Relaxed surfaces of C15Ti6Nb12S6Li (P-31m)

Miller indices refer to the conventional cell with roughly a = 5.5 Å, c = 19.5 Å. A slab's termination, or an adsorbate's site, needn't be the most stable one. Unless it was free, the lattice is the bulk crystal's, which may come from another functional.

A (2-1-13) slab (75 C, 5 Li, 60 Nb, 30 S and 30 Ti atoms), relaxed in r2SCAN with the first 83 atoms held:
200
Lattice="9.4917 0 0 4.7458 21.2122 0 0 0 28.4284" pbc="T T F"
C 4.746 19.089 11.688
C 7.91 19.089 11.688
C 11.074 19.089 11.688
S 4.746 10.324 11.964
S 7.907 10.322 11.968
S 11.076 10.322 11.968
Ti 6.328 17.603 12.055
Ti 9.492 17.603 12.055
Ti 12.656 17.603 12.055
Nb 3.162 4.387 12.445
Nb 6.33 4.387 12.445
Nb 9.492 4.388 12.442
C 4.746 16.109 12.418
C 7.909 16.11 12.417
C 11.074 16.11 12.417
C 1.581 2.883 12.803
C 4.746 2.884 12.801
C 7.911 2.883 12.803
Nb 6.328 14.547 12.752
Nb 9.492 14.546 12.751
Nb 12.656 14.547 12.752
Li 4.746 7.952 12.951
C 4.746 13.019 13.101
C 7.911 13.02 13.1
C 11.072 13.02 13.1
Nb 3.164 1.356 13.151
Nb 6.328 1.356 13.151
Nb 9.492 1.358 13.152
Nb 3.162 11.516 13.458
Nb 6.33 11.516 13.458
Nb 9.492 11.515 13.461
C 6.328 21.006 13.485
C 9.492 21.006 13.484
C 12.655 21.006 13.485
Ti 4.746 19.512 13.848
Ti 7.91 19.512 13.848
Ti 11.074 19.512 13.848
S 1.584 5.581 13.935
S 4.746 5.58 13.939
S 7.907 5.581 13.935
C 6.328 18.027 14.214
C 9.492 18.027 14.214
C 12.656 18.027 14.214
S 3.162 9.26 14.494
S 6.33 9.26 14.494
S 9.492 9.262 14.49
Ti 4.746 16.542 14.581
Ti 7.91 16.542 14.581
Ti 11.074 16.542 14.581
C 6.328 15.048 14.943
C 9.492 15.047 14.944
C 12.655 15.048 14.943
Nb 1.584 3.325 14.971
Nb 4.746 3.326 14.968
Nb 7.908 3.325 14.971
C 3.165 1.821 15.329
C 6.327 1.821 15.329
C 9.492 1.822 15.327
Nb 4.746 13.484 15.277
Nb 7.91 13.486 15.277
Nb 11.074 13.486 15.277
Li 9.492 6.89 15.477
C 3.165 11.958 15.626
C 6.327 11.958 15.626
C 9.492 11.958 15.627
Nb 1.582 0.294 15.677
Nb 4.746 0.296 15.678
Nb 7.91 0.294 15.677
Nb 4.746 10.453 15.987
Nb 7.908 10.454 15.984
Nb 11.075 10.454 15.984
C 4.746 19.944 16.01
C 7.909 19.944 16.011
C 11.074 19.944 16.011
Ti 6.328 18.45 16.374
Ti 9.492 18.45 16.374
Ti 12.656 18.45 16.374
S 3.162 4.519 16.461
S 6.33 4.519 16.461
S 9.492 4.518 16.464
C 4.746 16.965 16.74
C 7.91 16.965 16.74
C 11.074 16.965 16.74
Nb 3.17 6.036 7.289
Nb 6.322 6.036 7.289
Nb 9.492 6.025 7.281
C 1.584 4.657 7.564
C 4.746 4.655 7.56
C 7.908 4.657 7.564
Nb 3.164 3.225 8.232
Nb 6.328 3.225 8.232
Nb 9.492 3.224 8.231
S 7.918 7.581 8.345
S 11.065 7.581 8.345
S 4.746 7.571 8.354
C 1.582 1.722 8.519
C 4.746 1.723 8.516
C 7.91 1.722 8.519
Ti 3.164 0.294 9.013
Ti 6.328 0.294 9.013
Ti 9.492 0.295 9.012
S 9.492 11.559 9.232
S 3.163 11.66 9.225
S 6.328 11.66 9.225
C 6.328 20.047 9.263
C 9.492 20.049 9.263
C 12.655 20.047 9.263
Nb 1.582 5.427 9.745
Nb 4.746 5.423 9.743
Nb 7.91 5.427 9.745
Ti 4.746 18.629 9.693
Ti 7.91 18.629 9.693
Ti 11.074 18.629 9.693
C 6.33 17.131 9.916
C 9.492 17.129 9.916
C 12.653 17.131 9.916
Li 9.492 9.28 10.141
C 3.163 3.876 10.214
C 6.329 3.876 10.214
C 9.492 3.877 10.211
Nb 4.746 15.671 10.376
Nb 7.908 15.676 10.375
Nb 11.075 15.676 10.375
C 9.492 14.131 10.541
C 3.166 14.147 10.552
C 6.326 14.147 10.552
Nb 1.583 2.365 10.689
Nb 4.746 2.366 10.689
Nb 7.909 2.365 10.689
Nb 4.746 12.599 10.793
Nb 7.907 12.6 10.788
Nb 11.077 12.6 10.788
C 3.163 0.821 10.997
C 6.329 0.821 10.997
C 9.492 0.821 10.996
S 3.167 6.616 11.238
S 6.324 6.616 11.238
S 9.492 6.624 11.228
Ti 6.328 20.539 11.404
Ti 9.492 20.539 11.404
Ti 12.656 20.539 11.404
Ti 6.328 15.514 17.026
Ti 9.492 15.514 17.025
Ti 12.656 15.514 17.026
S 4.746 8.215 17.204
S 7.913 8.222 17.193
S 11.07 8.222 17.193
C 4.746 14.021 17.432
C 7.909 14.022 17.432
C 11.074 14.022 17.432
Nb 3.163 2.239 17.627
Nb 6.328 2.239 17.627
Nb 9.492 2.207 17.628
Nb 3.163 12.478 17.738
Nb 6.328 12.478 17.738
Nb 9.492 12.478 17.737
C 1.581 0.701 17.881
C 4.746 0.71 17.884
C 7.911 0.701 17.881
Nb 4.746 20.373 18.054
Nb 7.909 20.382 18.053
Nb 11.074 20.382 18.053
C 4.746 10.963 18.216
C 7.908 10.964 18.213
C 11.075 10.964 18.213
Li 4.746 5.572 18.25
C 6.329 18.924 18.511
C 9.492 18.925 18.51
C 12.654 18.924 18.511
Nb 3.165 9.417 18.684
Nb 6.327 9.417 18.684
Nb 9.492 9.424 18.683
Ti 4.746 17.422 18.736
Ti 7.91 17.426 18.735
Ti 11.073 17.426 18.735
Li 9.492 5.029 18.933
S 1.581 3.23 19.206
S 7.911 3.23 19.206
S 4.746 3.289 19.177
C 6.328 16.007 19.165
C 9.492 16.006 19.167
C 12.656 16.007 19.165
Ti 4.746 14.546 19.417
Ti 7.911 14.549 19.417
Ti 11.072 14.549 19.417
C 3.164 13.121 19.91
C 6.328 13.121 19.91
C 9.492 13.12 19.913
S 3.175 7.26 20.095
S 6.316 7.26 20.095
S 9.492 7.263 20.096
Nb 4.746 11.619 20.197
Nb 7.91 11.618 20.196
Nb 11.073 11.618 20.196
C 3.162 10.19 20.864
C 6.329 10.19 20.864
C 9.492 10.179 20.864
Nb 7.902 8.812 21.147
Nb 11.081 8.812 21.147
Nb 4.746 8.819 21.155

A (2-1-12) slab (60 C, 4 Li, 48 Nb, 24 S and 24 Ti atoms), relaxed in r2SCAN with the first 74 atoms held:
160
Lattice="9.4917 0 0 0 20.3081 0 0 0 28.0963" pbc="T T F"
C 0 1.387 11.634
C 3.163 1.386 11.635
C 6.328 1.386 11.635
Nb 0 15.193 11.71
Nb 3.164 15.195 11.71
Nb 6.328 15.195 11.71
C 1.581 13.723 12.246
C 4.746 13.722 12.248
C 7.911 13.723 12.246
Ti 1.582 20.257 12.181
Ti 4.746 20.257 12.181
Ti 7.91 20.257 12.181
Nb 0 5.076 12.667
Nb 3.162 5.075 12.67
Nb 6.33 5.075 12.67
Li 4.746 8.675 12.729
C 0 18.829 12.729
C 3.164 18.829 12.729
C 6.328 18.829 12.729
Nb 0 12.274 12.791
Nb 3.162 12.275 12.788
Nb 6.33 12.275 12.788
C 1.581 3.628 13.212
C 4.746 3.628 13.21
C 7.911 3.628 13.212
Ti 1.582 17.401 13.277
Ti 4.746 17.401 13.277
Ti 7.91 17.401 13.277
Nb 0 2.157 13.748
Nb 3.164 2.156 13.747
Nb 6.328 2.156 13.747
C 0 15.964 13.824
C 3.163 15.964 13.823
C 6.328 15.964 13.823
S 1.584 6.446 14
S 4.746 6.445 14.004
S 7.907 6.446 14
S 0 10.167 14.093
S 3.162 10.166 14.097
S 6.33 10.166 14.097
C 1.582 0.647 14.274
C 4.746 0.647 14.273
C 7.909 0.647 14.274
Nb 1.582 14.456 14.349
Nb 4.746 14.454 14.348
Nb 7.91 14.456 14.349
Ti 0 19.518 14.819
Ti 3.164 19.518 14.819
Ti 6.328 19.518 14.819
C 0 12.983 14.886
C 3.165 12.984 14.884
C 6.327 12.984 14.884
Nb 1.584 4.336 15.308
Nb 4.746 4.337 15.305
Nb 7.908 4.336 15.308
Li 0 7.936 15.367
Nb 1.584 11.536 15.427
Nb 4.746 11.535 15.43
Nb 7.908 11.536 15.427
C 1.582 18.09 15.367
C 4.746 18.09 15.367
C 7.91 18.09 15.367
C 0 2.889 15.849
C 3.165 2.888 15.851
C 6.327 2.888 15.851
Ti 0 16.662 15.916
Ti 3.164 16.662 15.916
Ti 6.328 16.662 15.916
Nb 1.582 1.416 16.386
Nb 4.746 1.418 16.386
Nb 7.91 1.416 16.386
C 1.582 15.225 16.461
C 4.746 15.225 16.462
C 7.909 15.225 16.461
Nb 0 6.061 7.329
Nb 3.164 6.061 7.329
Nb 6.327 6.061 7.329
C 1.582 4.732 7.775
C 4.746 4.733 7.778
C 7.91 4.732 7.775
S 1.582 7.725 8.181
S 4.746 7.723 8.181
S 7.91 7.725 8.181
Nb 0 3.393 8.614
Nb 3.164 3.391 8.615
Nb 6.328 3.391 8.615
C 1.582 1.945 9.067
C 4.746 1.946 9.067
C 7.91 1.945 9.067
Ti 0 0.584 9.732
Ti 3.164 0.583 9.733
Ti 6.328 0.583 9.733
Nb 1.592 5.775 9.842
Nb 4.746 5.775 9.849
Nb 7.9 5.775 9.842
C 1.582 19.478 10.174
C 4.746 19.48 10.174
C 7.909 19.478 10.174
C 0 4.304 10.496
C 3.165 4.301 10.501
C 6.327 4.301 10.501
Ti 0 18.107 10.794
Ti 3.163 18.107 10.795
Ti 6.328 18.107 10.795
C 1.583 16.614 11.145
C 4.746 16.614 11.144
C 7.909 16.614 11.145
Nb 1.58 2.863 11.164
Nb 4.746 2.864 11.166
Nb 7.912 2.863 11.164
S 0 7.113 11.181
S 3.166 7.143 11.187
S 6.326 7.143 11.187
S 1.592 11.128 11.288
S 7.9 11.128 11.288
S 4.746 11.004 11.398
Li 0 9.435 11.65
Li 4.746 7.177 16.446
S 0 5.607 16.698
S 3.154 5.483 16.808
S 6.338 5.483 16.808
S 1.58 9.468 16.909
S 4.746 9.498 16.916
S 7.912 9.468 16.909
Nb 0 13.747 16.93
Nb 3.166 13.749 16.932
Nb 6.326 13.749 16.932
C 0 20.305 16.952
C 3.163 20.305 16.951
C 6.329 20.305 16.951
Ti 1.583 18.813 17.302
Ti 4.746 18.812 17.302
Ti 7.909 18.813 17.302
C 1.581 12.31 17.595
C 4.746 12.307 17.6
C 7.911 12.31 17.595
C 0 17.439 17.922
C 3.164 17.442 17.922
C 6.328 17.442 17.922
Nb 0 10.836 18.248
Nb 3.154 10.836 18.255
Nb 6.338 10.836 18.255
Ti 1.582 16.029 18.364
Ti 4.746 16.027 18.364
Ti 7.91 16.029 18.364
C 0 14.665 19.029
C 3.164 14.666 19.029
C 6.328 14.666 19.029
Nb 1.582 13.22 19.482
Nb 4.746 13.218 19.483
Nb 7.91 13.22 19.482
S 0 8.889 19.915
S 3.164 8.887 19.915
S 6.328 8.887 19.915
C 0 11.879 20.318
C 3.164 11.879 20.321
C 6.328 11.879 20.321
Nb 1.581 10.55 20.767
Nb 4.746 10.55 20.768
Nb 7.91 10.55 20.767

A (2-1-11) slab (60 C, 4 Li, 48 Nb, 24 S and 24 Ti atoms), relaxed in r2SCAN with the first 93 atoms held:
160
Lattice="9.4917 0 0 4.7458 19.7457 0 0 0 30.2226" pbc="T T F"
Ti 4.746 18.024 11.775
Ti 7.91 18.024 11.775
Ti 11.074 18.024 11.775
C 3.163 1.933 12.288
C 6.328 1.933 12.288
C 9.492 1.933 12.287
Li 4.746 9.303 12.398
C 6.328 16.672 12.508
C 9.492 16.672 12.509
C 12.655 16.672 12.508
Nb 3.162 5.727 12.82
Nb 6.33 5.727 12.82
Nb 9.492 5.728 12.817
Ti 1.582 0.581 13.02
Ti 4.746 0.581 13.02
Ti 7.91 0.581 13.02
Nb 4.746 15.246 13.231
Nb 7.91 15.248 13.231
Nb 11.074 15.248 13.231
C 4.746 4.365 13.549
S 9.492 10.963 13.55
C 1.581 4.365 13.551
C 7.911 4.365 13.551
S 3.162 10.962 13.554
S 6.33 10.962 13.554
C 4.746 18.985 13.755
C 7.91 18.985 13.755
C 11.074 18.985 13.755
S 4.746 7.262 13.959
S 7.907 7.263 13.955
S 11.076 7.263 13.955
C 6.327 13.86 13.958
C 9.492 13.86 13.96
C 12.657 13.86 13.958
Nb 3.164 2.977 14.278
Nb 6.328 2.977 14.278
Nb 9.492 2.979 14.279
Ti 6.328 17.643 14.489
Ti 9.492 17.643 14.489
Ti 12.656 17.643 14.489
Nb 4.746 12.497 14.692
Nb 7.908 12.498 14.689
Nb 11.075 12.498 14.689
C 1.582 1.553 15.001
C 4.746 1.553 15
C 7.909 1.553 15.001
Li 9.492 8.922 15.111
C 4.746 16.292 15.222
C 7.909 16.292 15.221
C 11.074 16.292 15.221
Nb 1.584 5.347 15.534
Nb 4.746 5.347 15.53
Nb 7.908 5.347 15.534
Ti 3.164 0.201 15.734
Ti 6.328 0.201 15.734
Ti 9.492 0.201 15.734
Nb 6.328 14.867 15.944
Nb 9.492 14.865 15.944
Nb 12.656 14.867 15.944
C 3.165 3.985 16.265
C 6.327 3.985 16.265
C 9.492 3.985 16.263
S 4.746 10.582 16.263
S 7.907 10.582 16.267
S 11.076 10.582 16.267
C 6.328 18.605 16.468
C 9.492 18.605 16.468
C 12.656 18.605 16.468
S 3.162 6.883 16.669
S 6.33 6.883 16.669
S 9.492 6.882 16.673
C 4.746 13.48 16.674
C 7.911 13.48 16.671
C 11.072 13.48 16.671
Nb 1.582 2.597 16.992
Nb 4.746 2.599 16.992
Nb 7.91 2.597 16.992
Ti 4.746 17.263 17.202
Ti 7.91 17.263 17.202
Ti 11.074 17.263 17.202
Nb 3.162 12.118 17.402
Nb 6.33 12.118 17.402
Nb 9.492 12.117 17.406
C 3.163 1.172 17.715
C 6.328 1.172 17.715
C 9.492 1.173 17.714
Li 4.746 8.542 17.825
C 6.328 15.912 17.935
C 9.492 15.912 17.936
C 12.655 15.912 17.935
Ti 6.328 19.567 18.447
Ti 9.492 19.567 18.447
Ti 12.656 19.567 18.447
Nb 3.163 6.04 7.405
Nb 6.328 6.04 7.405
Nb 9.492 6.044 7.414
C 1.584 4.78 8.02
C 4.746 4.778 8.015
C 7.908 4.78 8.02
S 4.746 7.796 8.041
S 7.908 7.802 8.034
S 11.075 7.802 8.034
Nb 3.164 3.562 9.024
Nb 6.328 3.562 9.024
Nb 9.492 3.56 9.021
C 1.582 2.18 9.658
C 4.746 2.179 9.656
C 7.91 2.18 9.658
Nb 1.577 6.079 9.941
Nb 4.746 6.069 9.935
Nb 7.915 6.079 9.941
Ti 3.164 0.928 10.484
Ti 6.327 0.928 10.484
Ti 9.492 0.929 10.484
C 3.162 4.689 10.78
C 6.33 4.689 10.78
C 9.492 4.686 10.776
S 3.168 7.594 11.096
S 6.323 7.594 11.096
S 9.492 7.587 11.097
C 6.328 19.305 11.066
C 9.492 19.306 11.067
C 12.655 19.305 11.066
Nb 1.583 3.344 11.626
Nb 4.746 3.346 11.626
Nb 7.909 3.344 11.626
Nb 4.746 14.5 18.599
Nb 7.91 14.501 18.598
Nb 11.073 14.501 18.598
S 3.17 10.246 19.131
S 6.322 10.246 19.131
S 9.492 10.251 19.101
C 4.746 18.285 19.158
C 7.909 18.286 19.159
C 11.074 18.286 19.159
C 9.492 13.149 19.45
C 3.162 13.151 19.445
C 6.33 13.151 19.445
Ti 6.327 16.917 19.738
Ti 9.492 16.916 19.738
Ti 12.656 16.917 19.738
Nb 4.746 11.775 20.285
Nb 7.905 11.774 20.283
Nb 11.079 11.774 20.283
C 4.746 15.664 20.566
C 7.91 15.664 20.566
C 11.074 15.664 20.566
Li 9.492 8.795 20.881
Nb 6.329 14.283 21.202
Nb 9.492 14.283 21.203
Nb 12.654 14.283 21.202
S 4.746 10.046 22.191
S 7.902 10.023 22.231
S 11.081 10.023 22.231
C 4.746 13.066 22.205
C 7.909 13.056 22.199
C 11.074 13.056 22.199
Nb 3.176 11.806 22.822
Nb 6.315 11.806 22.822
Nb 9.492 11.816 22.826
